Relaxed surfaces of ScTi5N6 (C2/m)

Miller indices refer to the conventional cell with roughly a = 5.3 Å, b = 9.1 Å, c = 5.3 Å, beta = 109.4°. A slab's termination, or an adsorbate's site, needn't be the most stable one. Unless it was free, the lattice is the bulk crystal's, which may come from another functional.

A (10-1) slab with H added as an adsorbate (1 H, 24 N, 4 Sc and 20 Ti atoms), relaxed in RPBE with the first 24 atoms held:
49
Lattice="6.1035 0 0 0 9.1473 0 0 0 21.4244" pbc="T T F"
N 0.005 0 6.192
N 3.046 0 6.184
N 3.096 3.019 6.199
N 6.066 3.009 6.199
Sc 1.523 4.574 6.185
N 3.096 6.128 6.199
N 6.066 6.138 6.199
Ti 1.518 1.496 6.39
Ti 4.594 1.516 6.39
Ti 4.564 4.574 6.367
Ti 4.594 7.632 6.39
Ti 1.518 7.651 6.39
N 1.527 4.574 8.328
N 4.57 4.574 8.315
Ti 0.007 0 8.417
Sc 3.058 0 8.446
N 1.504 1.538 8.369
N 4.606 1.55 8.358
Ti 0.026 3.066 8.443
Ti 3.023 3.066 8.42
Ti 0.026 6.082 8.443
Ti 3.023 6.081 8.42
N 1.504 7.609 8.369
N 4.606 7.598 8.358
Ti 1.523 1.483 10.509
Ti 4.582 1.478 10.532
Ti 1.521 4.574 10.512
Sc 4.569 4.574 10.476
Ti 1.523 7.664 10.509
Ti 4.582 7.67 10.532
N 3.061 0 10.601
N 6.1 0 10.613
N 0.022 3.027 10.554
N 3.023 3.023 10.57
N 0.022 6.121 10.554
N 3.023 6.124 10.57
Ti 0.01 3.08 12.527
Ti 3.034 3.063 12.545
Ti 0.01 6.067 12.527
Ti 3.034 6.084 12.545
N 1.549 1.584 12.695
N 4.551 1.571 12.696
N 1.521 4.574 12.724
N 4.582 4.574 12.728
N 1.549 7.563 12.695
N 4.551 7.576 12.696
Sc 0.008 0 12.796
Ti 3.074 0 12.757
H 3.029 0 14.548

A (10-1) slab with H added as an adsorbate (1 H, 24 N, 4 Sc and 20 Ti atoms), relaxed in RPBE with the first 24 atoms held:
49
Lattice="6.1035 0 0 0 9.1473 0 0 0 21.4244" pbc="T T F"
N 0.005 0 6.192
N 3.046 0 6.184
N 3.096 3.019 6.199
N 6.066 3.009 6.199
Sc 1.523 4.574 6.185
N 3.096 6.128 6.199
N 6.066 6.138 6.199
Ti 1.518 1.496 6.39
Ti 4.594 1.516 6.39
Ti 4.564 4.574 6.367
Ti 4.594 7.632 6.39
Ti 1.518 7.651 6.39
N 1.527 4.574 8.328
N 4.57 4.574 8.315
Ti 0.007 0 8.417
Sc 3.058 0 8.446
N 1.504 1.538 8.369
N 4.606 1.55 8.358
Ti 0.026 3.066 8.443
Ti 3.023 3.066 8.42
Ti 0.026 6.082 8.443
Ti 3.023 6.081 8.42
N 1.504 7.609 8.369
N 4.606 7.598 8.358
Ti 1.475 1.483 10.507
Ti 4.636 1.479 10.531
Ti 1.51 4.574 10.51
Sc 4.569 4.574 10.479
Ti 1.475 7.664 10.507
Ti 4.636 7.669 10.531
N 3.061 0 10.613
N 6.101 0 10.589
N 0.019 3.033 10.559
N 3.019 3.024 10.566
N 0.019 6.115 10.558
N 3.019 6.124 10.566
Ti 0.007 3.079 12.543
Ti 3.031 3.057 12.534
Ti 0.007 6.069 12.543
Ti 3.031 6.091 12.534
Ti 3.063 0 12.567
N 1.569 1.57 12.688
N 4.523 1.558 12.684
N 1.52 4.574 12.716
N 4.581 4.574 12.725
N 1.569 7.578 12.689
N 4.524 7.59 12.685
Sc 0.003 0 13.079
H 0.009 0.003 14.965

A (10-1) slab with H added as an adsorbate (1 H, 24 N, 4 Sc and 20 Ti atoms), relaxed in RPBE with the first 24 atoms held:
49
Lattice="6.1035 0 0 0 9.1473 0 0 0 21.4244" pbc="T T F"
N 0.005 0 6.192
N 3.046 0 6.184
N 3.096 3.019 6.199
N 6.066 3.009 6.199
Sc 1.523 4.574 6.185
N 3.096 6.128 6.199
N 6.066 6.138 6.199
Ti 1.518 1.496 6.39
Ti 4.594 1.516 6.39
Ti 4.564 4.574 6.367
Ti 4.594 7.632 6.39
Ti 1.518 7.651 6.39
N 1.527 4.574 8.328
N 4.57 4.574 8.315
Ti 0.007 0 8.417
Sc 3.058 0 8.446
N 1.504 1.538 8.369
N 4.606 1.55 8.358
Ti 0.026 3.066 8.443
Ti 3.023 3.066 8.42
Ti 0.026 6.082 8.443
Ti 3.023 6.081 8.42
N 1.504 7.609 8.369
N 4.606 7.598 8.358
Ti 1.501 1.516 10.477
Ti 4.608 1.519 10.49
N 0.02 3.034 10.544
Ti 1.52 4.574 10.511
Sc 4.573 4.574 10.475
N 0.02 6.113 10.544
Ti 1.501 7.632 10.477
Ti 4.608 7.629 10.49
N 3.06 0 10.603
N 6.1 0 10.583
N 3.028 3.021 10.556
N 3.028 6.127 10.556
Ti 0.08 3.016 12.517
Ti 2.986 2.992 12.516
Ti 0.08 6.132 12.517
Ti 2.986 6.156 12.516
Ti 3.069 0 12.553
Sc 6.087 0 12.723
N 1.556 1.56 12.732
N 4.534 1.561 12.728
N 1.528 4.574 12.737
N 1.556 7.588 12.732
N 4.534 7.586 12.728
N 4.591 4.574 12.947
H 4.574 4.573 13.979

A (10-1) slab with OH added as an adsorbate (1 H, 24 N, 1 O, 4 Sc and 20 Ti atoms), relaxed in RPBE with the first 24 atoms held:
50
Lattice="6.1035 0 0 0 9.1473 0 0 0 21.4244" pbc="T T F"
N 0.005 0 6.192
N 3.046 0 6.184
N 3.096 3.019 6.199
N 6.066 3.009 6.199
Sc 1.523 4.574 6.185
N 3.096 6.128 6.199
N 6.066 6.138 6.199
Ti 1.518 1.496 6.39
Ti 4.594 1.516 6.39
Ti 4.564 4.574 6.367
Ti 4.594 7.632 6.39
Ti 1.518 7.651 6.39
N 1.527 4.574 8.328
N 4.57 4.574 8.315
Ti 0.007 0 8.417
Sc 3.058 0 8.446
N 1.504 1.538 8.369
N 4.606 1.55 8.358
Ti 0.026 3.066 8.443
Ti 3.023 3.066 8.42
Ti 0.026 6.082 8.443
Ti 3.023 6.081 8.42
N 1.504 7.609 8.369
N 4.606 7.598 8.358
Ti 1.471 1.481 10.508
Ti 4.639 1.476 10.533
Ti 1.51 4.574 10.508
Sc 4.568 4.574 10.479
Ti 1.471 7.667 10.508
Ti 4.639 7.672 10.534
N 3.06 0 10.61
N 6.1 0 10.59
N 0.018 3.032 10.556
N 3.018 3.023 10.566
N 0.018 6.115 10.556
N 3.018 6.125 10.566
Ti 0.006 3.075 12.537
Ti 3.028 3.057 12.532
Ti 0.006 6.072 12.537
Ti 3.028 6.092 12.532
Ti 3.059 0 12.559
N 1.566 1.569 12.69
N 4.523 1.557 12.685
N 1.519 4.574 12.719
N 4.578 4.574 12.728
N 1.566 7.579 12.69
N 4.523 7.591 12.685
Sc 0 0 13.209
O 0.007 0 15.117
H 6.094 9.142 16.078

A (10-1) slab with OH added as an adsorbate (1 H, 24 N, 1 O, 4 Sc and 20 Ti atoms), relaxed in RPBE with the first 24 atoms held:
50
Lattice="6.1035 0 0 0 9.1473 0 0 0 21.4244" pbc="T T F"
N 0.005 0 6.192
N 3.046 0 6.184
N 3.096 3.019 6.199
N 6.066 3.009 6.199
Sc 1.523 4.574 6.185
N 3.096 6.128 6.199
N 6.066 6.138 6.199
Ti 1.518 1.496 6.39
Ti 4.594 1.516 6.39
Ti 4.564 4.574 6.367
Ti 4.594 7.632 6.39
Ti 1.518 7.651 6.39
N 1.527 4.574 8.328
N 4.57 4.574 8.315
Ti 0.007 0 8.417
Sc 3.058 0 8.446
N 1.504 1.538 8.369
N 4.606 1.55 8.358
Ti 0.026 3.066 8.443
Ti 3.023 3.066 8.42
Ti 0.026 6.082 8.443
Ti 3.023 6.081 8.42
N 1.504 7.609 8.369
N 4.606 7.598 8.358
Ti 1.522 1.487 10.5
Ti 4.581 1.483 10.526
Ti 1.519 4.572 10.506
Sc 4.572 4.573 10.474
Ti 1.522 7.658 10.495
Ti 4.582 7.662 10.52
N 6.1 -0.001 10.6
N 0.022 3.026 10.553
N 3.025 3.022 10.562
N 0.022 6.119 10.552
N 3.024 6.122 10.563
N 3.06 9.146 10.639
Ti 0.013 3.085 12.523
Ti 3.036 3.056 12.53
Ti 0.013 6.07 12.522
Ti 3.034 6.084 12.535
N 1.547 1.594 12.692
N 4.553 1.578 12.685
N 1.522 4.571 12.724
N 4.586 4.571 12.728
N 1.551 7.557 12.682
N 4.549 7.57 12.685
Sc 0.006 0.001 12.76
Ti 3.07 9.117 12.86
O 3.04 9.117 14.767
H 2.989 0.784 15.288

A (10-1) slab (24 N, 4 Sc and 20 Ti atoms), relaxed in RPBE with the first 24 atoms held:
48
Lattice="6.1035 0 0 0 9.1473 0 0 0 21.4244" pbc="T T F"
N 0.005 0 6.192
N 3.046 0 6.184
N 3.096 3.019 6.199
N 6.066 3.009 6.199
Sc 1.523 4.574 6.185
N 3.096 6.128 6.199
N 6.066 6.138 6.199
Ti 1.518 1.496 6.39
Ti 4.594 1.516 6.39
Ti 4.564 4.574 6.367
Ti 4.594 7.632 6.39
Ti 1.518 7.651 6.39
N 1.527 4.574 8.328
N 4.57 4.574 8.315
Ti 0.007 0 8.417
Sc 3.058 0 8.446
N 1.504 1.538 8.369
N 4.606 1.55 8.358
Ti 0.026 3.066 8.443
Ti 3.023 3.066 8.42
Ti 0.026 6.082 8.443
Ti 3.023 6.081 8.42
N 1.504 7.609 8.369
N 4.606 7.598 8.358
Ti 1.499 1.509 10.483
Ti 4.606 1.509 10.506
Ti 1.518 4.574 10.51
Sc 4.57 4.574 10.478
Ti 1.499 7.639 10.483
Ti 4.606 7.639 10.507
N 3.059 0 10.61
N 6.1 0 10.593
N 0.021 3.036 10.554
N 3.022 3.024 10.564
N 0.021 6.112 10.554
N 3.022 6.124 10.564
Ti 0.006 3.08 12.535
Ti 3.034 3.062 12.535
Ti 0.006 6.067 12.535
Ti 3.034 6.087 12.535
Ti 3.066 0 12.558
Sc 0.002 0 12.739
N 1.564 1.564 12.725
N 4.533 1.553 12.724
N 1.519 4.574 12.733
N 4.58 4.574 12.74
N 1.564 7.584 12.725
N 4.533 7.595 12.724

A (131) slab with H added as an adsorbate (1 H, 24 N, 4 Sc and 20 Ti atoms), relaxed in RPBE with the first 24 atoms held:
49
Lattice="6.8209 0 0 2.7274 8.1832 0 0 0 21.4447" pbc="T T F"
N 6.826 0.049 6.187
N 2.73 1.361 6.197
N 5.455 2.731 6.224
N 1.352 4.04 6.194
N 4.148 5.432 6.216
Sc 8.861 6.135 6.195
N 6.761 6.831 6.216
Ti 4.798 0.709 6.405
Ti 7.486 2.05 6.404
Ti 3.407 3.377 6.396
Ti 6.111 4.742 6.379
Ti 4.794 7.523 6.394
N 6.124 4.775 8.326
N 2.047 6.142 8.347
N 4.804 0.672 8.382
N 7.471 2.049 8.371
N 3.417 3.434 8.356
Ti 1.376 4.116 8.443
Ti 6.867 6.805 8.438
N 4.773 7.471 8.364
Ti 9.538 8.154 8.431
Sc 2.72 1.361 8.453
Ti 5.465 2.722 8.452
Ti 4.038 5.474 8.451
Ti 4.835 0.658 10.496
Ti 7.481 2.022 10.503
Ti 3.416 3.477 10.494
Sc 6.123 4.786 10.506
Ti 2.067 6.159 10.527
Ti 4.697 7.465 10.516
N 2.737 1.367 10.62
N 5.444 2.706 10.594
N 1.39 4.089 10.58
N 4.058 5.466 10.565
N 6.814 6.851 10.585
N 9.542 8.178 10.607
Ti 1.367 4.091 12.55
Ti 2.752 1.394 12.552
Ti 5.459 2.752 12.56
Ti 6.794 6.809 12.551
N 4.718 0.704 12.722
N 7.513 2.093 12.737
N 3.406 3.398 12.699
N 6.153 4.77 12.733
N 8.838 6.092 12.712
N 4.838 7.518 12.687
Ti 4.07 5.41 12.771
Sc 2.737 8.178 12.781
H 4.044 5.514 14.547

A (131) slab with H added as an adsorbate (1 H, 24 N, 4 Sc and 20 Ti atoms), relaxed in RPBE with the first 24 atoms held:
49
Lattice="6.8209 0 0 2.7274 8.1832 0 0 0 21.4447" pbc="T T F"
N 6.826 0.049 6.187
N 2.73 1.361 6.197
N 5.455 2.731 6.224
N 1.352 4.04 6.194
N 4.148 5.432 6.216
Sc 8.861 6.135 6.195
N 6.761 6.831 6.216
Ti 4.798 0.709 6.405
Ti 7.486 2.05 6.404
Ti 3.407 3.377 6.396
Ti 6.111 4.742 6.379
Ti 4.794 7.523 6.394
N 6.124 4.775 8.326
N 2.047 6.142 8.347
N 4.804 0.672 8.382
N 7.471 2.049 8.371
N 3.417 3.434 8.356
Ti 1.376 4.116 8.443
Ti 6.867 6.805 8.438
N 4.773 7.471 8.364
Ti 9.538 8.154 8.431
Sc 2.72 1.361 8.453
Ti 5.465 2.722 8.452
Ti 4.038 5.474 8.451
Ti 4.823 0.661 10.48
Ti 7.48 2.033 10.483
Ti 3.403 3.428 10.486
Sc 6.139 4.78 10.498
Ti 2.051 6.153 10.513
Ti 4.718 7.5 10.484
N 6.814 -0.001 10.586
N 2.729 1.358 10.611
N 5.442 2.7 10.583
N 1.385 4.083 10.567
N 4.063 5.468 10.559
N 6.816 6.855 10.575
Ti 2.717 1.384 12.549
Ti 5.376 2.653 12.535
Ti 1.468 4.025 12.525
Ti 3.99 5.466 12.529
Ti 6.826 6.934 12.536
Sc 0.026 0.014 12.733
N 4.724 0.698 12.736
N 3.411 3.408 12.73
N 4.823 7.479 12.739
N 7.506 2.104 12.753
N 8.845 6.089 12.759
N 6.123 4.775 12.926
H 6.184 4.79 13.956

A (131) slab with OH added as an adsorbate (1 H, 24 N, 1 O, 4 Sc and 20 Ti atoms), relaxed in RPBE with the first 24 atoms held:
50
Lattice="6.8209 0 0 2.7274 8.1832 0 0 0 21.4447" pbc="T T F"
N 6.826 0.049 6.187
N 2.73 1.361 6.197
N 5.455 2.731 6.224
N 1.352 4.04 6.194
N 4.148 5.432 6.216
Sc 8.861 6.135 6.195
N 6.761 6.831 6.216
Ti 4.798 0.709 6.405
Ti 7.486 2.05 6.404
Ti 3.407 3.377 6.396
Ti 6.111 4.742 6.379
Ti 4.794 7.523 6.394
N 6.124 4.775 8.326
N 2.047 6.142 8.347
N 4.804 0.672 8.382
N 7.471 2.049 8.371
N 3.417 3.434 8.356
Ti 1.376 4.116 8.443
Ti 6.867 6.805 8.438
N 4.773 7.471 8.364
Ti 9.538 8.154 8.431
Sc 2.72 1.361 8.453
Ti 5.465 2.722 8.452
Ti 4.038 5.474 8.451
Ti 4.869 0.647 10.514
Ti 7.46 1.981 10.516
Ti 3.39 3.426 10.497
Sc 6.148 4.781 10.495
Ti 2.07 6.213 10.53
Ti 4.674 7.529 10.529
N 2.732 1.364 10.625
N 5.439 2.704 10.589
N 1.394 4.088 10.577
N 4.061 5.47 10.569
N 6.815 6.855 10.584
N 9.54 8.181 10.605
Ti 5.454 2.751 12.549
Ti 1.374 4.087 12.541
Ti 4.064 5.436 12.545
Ti 6.8 6.812 12.549
Ti 2.744 1.389 12.563
N 4.707 0.708 12.694
N 7.507 2.103 12.702
N 3.402 3.408 12.709
N 6.134 4.779 12.736
N 2.036 6.084 12.71
N 4.833 7.492 12.695
Sc 6.821 0.005 13.223
O 6.815 0.012 15.132
H 6.806 0.01 16.093

A (131) slab with OH added as an adsorbate (1 H, 24 N, 1 O, 4 Sc and 20 Ti atoms), relaxed in RPBE with the first 24 atoms held:
50
Lattice="6.8209 0 0 2.7274 8.1832 0 0 0 21.4447" pbc="T T F"
N 6.826 0.049 6.187
N 2.73 1.361 6.197
N 5.455 2.731 6.224
N 1.352 4.04 6.194
N 4.148 5.432 6.216
Sc 8.861 6.135 6.195
N 6.761 6.831 6.216
Ti 4.798 0.709 6.405
Ti 7.486 2.05 6.404
Ti 3.407 3.377 6.396
Ti 6.111 4.742 6.379
Ti 4.794 7.523 6.394
N 6.124 4.775 8.326
N 2.047 6.142 8.347
N 4.804 0.672 8.382
N 7.471 2.049 8.371
N 3.417 3.434 8.356
Ti 1.376 4.116 8.443
Ti 6.867 6.805 8.438
N 4.773 7.471 8.364
Ti 9.538 8.154 8.431
Sc 2.72 1.361 8.453
Ti 5.465 2.722 8.452
Ti 4.038 5.474 8.451
Ti 4.832 0.659 10.496
Ti 7.483 2.024 10.502
Ti 3.411 3.477 10.485
Sc 6.113 4.79 10.512
Ti 2.068 6.156 10.523
Ti 4.698 7.466 10.505
N 2.738 1.368 10.617
N 5.443 2.708 10.589
N 1.385 4.092 10.578
N 4.052 5.467 10.601
N 6.813 6.851 10.583
N 9.542 8.178 10.599
Ti 2.747 1.394 12.546
Ti 1.373 4.094 12.542
Ti 6.79 6.821 12.543
Ti 5.458 2.744 12.55
N 4.719 0.703 12.721
N 7.513 2.091 12.737
N 3.403 3.39 12.677
N 6.153 4.768 12.746
N 8.842 6.09 12.719
N 4.845 7.524 12.682
Sc 2.739 8.176 12.764
Ti 4.07 5.398 12.903
O 4.024 5.475 14.795
H 4.821 5.315 15.32

A (131) slab (24 N, 4 Sc and 20 Ti atoms), relaxed in RPBE with the first 24 atoms held:
48
Lattice="6.8209 0 0 2.7274 8.1832 0 0 0 21.4447" pbc="T T F"
N 6.826 0.049 6.187
N 2.73 1.361 6.197
N 5.455 2.731 6.224
N 1.352 4.04 6.194
N 4.148 5.432 6.216
Sc 8.861 6.135 6.195
N 6.761 6.831 6.216
Ti 4.798 0.709 6.405
Ti 7.486 2.05 6.404
Ti 3.407 3.377 6.396
Ti 6.111 4.742 6.379
Ti 4.794 7.523 6.394
N 6.124 4.775 8.326
N 2.047 6.142 8.347
N 4.804 0.672 8.382
N 7.471 2.049 8.371
N 3.417 3.434 8.356
Ti 1.376 4.116 8.443
Ti 6.867 6.805 8.438
N 4.773 7.471 8.364
Ti 9.538 8.154 8.431
Sc 2.72 1.361 8.453
Ti 5.465 2.722 8.452
Ti 4.038 5.474 8.451
Ti 4.828 0.663 10.491
Ti 7.481 2.022 10.499
Ti 3.399 3.42 10.492
Sc 6.141 4.778 10.492
Ti 8.872 6.167 10.511
Ti 4.718 7.514 10.501
N 2.736 1.363 10.623
N 5.444 2.705 10.59
N 1.392 4.088 10.574
N 4.058 5.468 10.565
N 6.815 6.851 10.581
N 9.542 8.18 10.599
Ti 5.45 2.762 12.549
Ti 1.378 4.088 12.541
Ti 4.066 5.43 12.541
Ti 6.793 6.8 12.55
Ti 2.751 1.395 12.566
N 4.713 0.707 12.728
N 7.509 2.099 12.746
N 3.407 3.407 12.722
N 6.131 4.778 12.747
N 4.826 7.491 12.731
Sc 6.821 0.004 12.75
N 2.036 6.089 12.756

A (10-1) slab with O added as an adsorbate (24 N, 1 O, 4 Sc and 20 Ti atoms), relaxed in RPBE with the first 24 atoms held:
49
Lattice="6.1035 0 0 0 9.1473 0 0 0 21.4244" pbc="T T F"
N 0.005 0 6.192
N 3.046 0 6.184
N 3.096 3.019 6.199
N 6.066 3.009 6.199
Sc 1.523 4.574 6.185
N 3.096 6.128 6.199
N 6.066 6.138 6.199
Ti 1.518 1.496 6.39
Ti 4.594 1.516 6.39
Ti 4.564 4.574 6.367
Ti 4.594 7.632 6.39
Ti 1.518 7.651 6.39
N 1.527 4.574 8.328
N 4.57 4.574 8.315
Ti 0.007 0 8.417
Sc 3.058 0 8.446
N 1.504 1.538 8.369
N 4.606 1.55 8.358
Ti 0.026 3.066 8.443
Ti 3.023 3.066 8.42
Ti 0.026 6.082 8.443
Ti 3.023 6.081 8.42
N 1.504 7.609 8.369
N 4.606 7.598 8.358
Ti 1.535 1.475 10.512
Ti 4.564 1.468 10.542
Ti 1.525 4.574 10.505
Sc 4.574 4.574 10.477
Ti 1.535 7.672 10.512
Ti 4.564 7.679 10.542
N 3.06 0 10.603
N 6.099 0 10.607
N 0.025 3.024 10.565
N 3.026 3.023 10.567
N 0.025 6.124 10.565
N 3.026 6.124 10.567
Ti 0.017 3.087 12.535
Ti 3.04 3.059 12.544
Ti 0.017 6.061 12.535
Ti 3.04 6.089 12.544
N 1.542 1.601 12.689
N 4.566 1.594 12.68
N 1.526 4.574 12.716
N 4.589 4.574 12.722
N 1.542 7.546 12.689
N 4.566 7.553 12.68
Sc 0.003 0 12.782
Ti 3.057 0 13.135
O 3.054 0 14.792
